Relaxed crystal structures

Ag3Te4Cl (R3m), relaxed in r2SCAN+rVV10:
{"group": "R3m", "cell": {"a": 8.569, "c": 12.054}, "sites": [["Ag", "9b", 0.1544, 0.8456, 0], ["Te", "3a", 0, 0, 0.6543], ["Te", "9b", 0.1626, 0.8374, 0.7675], ["Cl", "3a", 0, 0, 0.3115]]}

YAg3Cl6 (R3), relaxed in r2SCAN+rVV10:
{"group": "R3", "cell": {"a": 6.81, "c": 18.234}, "sites": [["Y", "3a", 0, 0, 0], ["Ag", "3a", 0, 0, 0.1997], ["Ag", "3a", 0, 0, 0.4914], ["Ag", "3a", 0, 0, 0.6913], ["Cl", "9b", 0.3053, -0.0028, 0.0899], ["Cl", "9b", 0.6871, 0.0255, 0.9228]]}

AgAl2Cl7 (C2), relaxed in r2SCAN+rVV10:
{"group": "C2", "cell": {"a": 11.259, "b": 5.548, "c": 8.569, "beta": 105.05}, "sites": [["Ag", "2b", 0, 0.75, 0.5], ["Al", "4c", 0.0894, 0.2305, 0.2145], ["Cl", "2a", 0, -0.0054, 0], ["Cl", "4c", 0.1655, -0.0269, 0.4], ["Cl", "4c", 0.2255, 0.4419, 0.156], ["Cl", "4c", 0.9408, 0.4252, 0.2663]]}

AgAl2Cl7 (C2), relaxed in r2SCAN+rVV10:
{"group": "C2", "cell": {"a": 8.759, "b": 10.41, "c": 6.386, "beta": 104.76}, "sites": [["Ag", "2a", 0, 0.645, 0], ["Al", "4c", 0.186, 0.0234, 0.3977], ["Cl", "2b", 0, 0.1418, 0.5], ["Cl", "4c", 0.3696, 0.9846, 0.6815], ["Cl", "4c", 0.2324, 0.1447, 0.154], ["Cl", "4c", 0.0879, 0.843, 0.2838]]}

AgAl2Cl7 (Cc), relaxed in r2SCAN+rVV10:
{"group": "Cc", "cell": {"a": 16.576, "b": 6.451, "c": 9.828, "beta": 95.39}, "sites": [["Ag", "4a", 0.75, 0.8337, 0.625], ["Al", "4a", 0.9014, 0.181, 0.8371], ["Al", "4a", 0.1146, 0.33, 0.916], ["Cl", "4a", 0.0068, 0.1817, 0.0018], ["Cl", "4a", 0.8738, 0.8589, 0.8128], ["Cl", "4a", 0.9365, 0.3277, 0.6623], ["Cl", "4a", 0.8065, 0.3483, 0.9213], ["Cl", "4a", 0.2106, 0.2789, 0.0742], ["Cl", "4a", 0.1373, 0.1481, 0.7421], ["Cl", "4a", 0.092, 0.6463, 0.8817]]}

AgAl2Cl7 (P2/c), relaxed in r2SCAN+rVV10:
{"group": "P2/c", "cell": {"a": 8.863, "b": 5.712, "c": 10.755, "beta": 111.81}, "sites": [["Ag", "2f", 0.5, 0.6039, 0.25], ["Al", "4g", 0.2265, 0.0488, 0.3562], ["Cl", "2e", 0, 0.8357, 0.25], ["Cl", "4g", 0.3908, 0.7576, 0.4277], ["Cl", "4g", 0.1806, 0.2563, 0.5002], ["Cl", "4g", 0.2746, 0.247, 0.208]]}
